Relaxed surfaces of Ti6SiC4 (Cmcm)

Miller indices refer to the conventional cell with roughly a = 3.1 Å, b = 10.3 Å, c = 16.2 Å. A slab's termination, or an adsorbate's site, needn't be the most stable one. Unless it was free, the lattice is the bulk crystal's, which may come from another functional.

A (130) slab (40 C, 10 Si and 60 Ti atoms), relaxed in r2SCAN:
110
Lattice="6.95 0 0 0 16.1782 0 0 0 26.3087" pbc="T T F"
Si 1.207 12.134 7.173
Ti 6.189 10.499 7.727
Ti 3.668 12.134 7.655
Ti 6.189 13.769 7.727
C 4.195 10.099 7.931
C 4.195 14.168 7.931
Ti 2.128 9.416 8.296
Ti 2.128 14.852 8.296
C 0.019 8.77 8.351
C 0.019 15.497 8.351
C 2.766 0.601 8.736
C 2.766 7.488 8.736
Ti 4.864 8.136 8.708
Ti 4.864 16.131 8.708
Ti 0.655 1.174 9.046
Ti 0.655 6.915 9.046
C 5.562 1.996 9.101
C 5.562 6.093 9.101
Ti 3.556 2.38 9.378
Si 1.598 4.045 9.392
Ti 3.556 5.709 9.378
Ti 6.042 4.045 9.516
Si 6.134 12.134 9.695
Ti 1.683 12.134 9.806
Ti 4.124 10.559 10.023
Ti 4.124 13.708 10.023
C 2.08 10.08 10.252
C 2.08 14.187 10.252
Ti 0.008 9.399 10.498
Ti 0.008 14.868 10.498
C 4.882 8.753 10.685
C 4.882 15.514 10.685
Ti 2.786 8.103 10.891
Ti 2.786 16.164 10.891
C 0.668 0.651 11.036
C 0.668 7.438 11.036
Ti 5.53 1.265 11.276
Ti 5.53 6.824 11.276
C 3.469 1.984 11.429
C 3.469 6.105 11.429
Ti 1.453 2.449 11.674
Ti 3.903 4.045 11.745
Ti 1.453 5.64 11.674
Si 6.411 4.045 12.001
Si 4.005 12.134 12.062
Ti 6.517 12.134 12.207
Ti 2.014 10.52 12.29
Ti 2.014 13.747 12.29
C 6.939 10.08 12.57
C 6.939 14.187 12.57
Ti 4.877 9.37 12.781
Ti 4.877 14.897 12.781
C 2.782 8.743 12.971
C 2.782 15.524 12.971
Ti 0.685 0 13.154
Ti 0.685 8.089 13.154
C 5.537 0.654 13.337
C 5.537 7.435 13.337
Ti 3.443 1.281 13.528
Ti 3.443 6.808 13.528
C 1.38 1.991 13.739
C 1.38 6.098 13.739
Ti 6.305 2.431 14.018
Ti 6.305 5.658 14.018
Ti 1.802 4.045 14.102
Si 4.314 4.045 14.247
Si 1.908 12.134 14.307
Ti 6.866 10.538 14.635
Ti 4.416 12.134 14.563
Ti 6.866 13.729 14.635
C 4.85 10.073 14.879
C 4.85 14.194 14.879
Ti 2.789 9.354 15.033
Ti 2.789 14.913 15.033
C 0.701 8.74 15.273
C 0.701 15.527 15.273
Ti 5.533 0.014 15.418
Ti 5.533 8.075 15.418
C 3.437 0.664 15.624
C 3.437 7.425 15.624
Ti 1.361 1.31 15.811
Ti 1.361 6.779 15.811
C 6.24 1.991 16.057
C 6.24 6.098 16.057
Ti 4.195 2.47 16.285
Ti 4.195 5.619 16.285
Ti 6.636 4.045 16.503
Si 2.185 4.045 16.614
Ti 2.277 12.134 16.793
Ti 4.763 10.469 16.931
Si 6.721 12.134 16.916
Ti 4.763 13.798 16.931
C 2.757 10.085 17.208
C 2.757 14.182 17.208
Ti 0.714 9.263 17.262
Ti 0.714 15.004 17.262
Ti 3.455 0.047 17.6
Ti 3.455 8.042 17.6
C 5.553 8.69 17.573
C 5.553 15.577 17.573
C 1.35 0.681 17.958
Ti 6.191 1.326 18.013
Ti 6.191 6.763 18.013
C 1.35 7.408 17.958
C 4.124 2.01 18.377
C 4.124 6.079 18.377
Ti 2.13 2.41 18.581
Ti 2.13 5.679 18.581
Ti 4.651 4.045 18.654
Si 0.162 4.045 19.135

A (001) slab (8 C, 2 Si and 12 Ti atoms), relaxed in r2SCAN with the first 8 atoms held:
22
Lattice="3.1108 0 0 1.5554 5.1507 0 0 0 29.252" pbc="T T F"
C 3.111 0.937 11.747
Ti 3.111 4.772 12.187
Ti 3.111 1.491 13.813
Si 1.555 3.495 13.813
Ti 3.111 4.772 15.439
C 3.111 0.937 15.879
Ti 1.555 2.328 16.594
C 3.111 3.72 17.205
Ti 1.555 0.347 7.358
C 1.555 4.251 7.76
Ti 3.111 2.848 8.546
C 1.555 1.433 9.067
Ti 3.111 0.028 9.789
C 3.111 3.725 10.408
Ti 1.555 2.331 11.039
Ti 3.111 0.002 17.869
C 1.555 1.427 18.522
Ti 3.111 2.83 19.112
C 1.555 4.217 19.816
Ti 1.555 0.412 20.311
Ti 1.555 3.629 21.74
Si 3.111 1.614 21.987
